Relaxed structures: P-3m1 MgBr2(0001) on P-3m1 Sm2O2S(0001)

1 cell of MgBr2(0001) on 1 of Sm2O2S(0001), with [1-210] along [11-20]; the film is strained by +1.8% and +1.8% in the plane and −0.7% along its normal. The learned potential PET-MAD placed the film on the substrate, for up to three pairs of terminations. DFT then relaxed up to 6 Å on each side of the interface, with the rest of the substrate held and the rest of the film rigid, and the same atoms of each slab alone.

The interface (6 Br, 3 Mg, 6 O, 3 S and 6 Sm atoms), relaxed in r2SCAN+rVV10:
24
Lattice="3.8919 0 0 -1.946 3.3705 0 0 0 50.4" pbc="T T F"
O -0.001 2.246 7.158
Sm 1.945 1.122 7.713
S 3.889 0.001 9.563
Sm -0.004 2.245 11.409
O 1.946 1.123 11.945
O 0 2.247 13.68
Sm 1.946 1.123 14.283
S 0 0 16.172
Sm 0 2.247 18.062
O 1.946 1.123 18.665
O 0 2.247 20.4
Sm 1.946 1.123 20.998
S 3.891 0 22.872
Sm -0.002 2.247 24.758
O 1.944 1.124 25.347
Br -0.012 2.253 28.062
Mg 1.934 1.13 29.512
Br 3.88 0.007 30.989
Br -0.021 2.258 34.189
Mg 1.925 1.134 35.664
Br 3.871 0.011 37.139
Br -0.019 2.256 40.371
Mg 1.927 1.129 41.845
Br 3.873 0.01 43.328

The strained slab of P-3m1 MgBr2(0001) alone (6 Br and 3 Mg atoms), relaxed in r2SCAN+rVV10:
9
Lattice="3.8919 0 0 -1.946 3.3705 0 0 0 28.8" pbc="T T F"
Br -0.039 2.247 6.74
Mg 1.907 1.128 8.221
Br 3.859 0.003 9.693
Br -0.024 2.26 12.92
Mg 1.922 1.136 14.396
Br 3.867 0.013 15.871
Br -0.022 2.258 19.103
Mg 1.924 1.131 20.576
Br 3.87 0.011 22.06
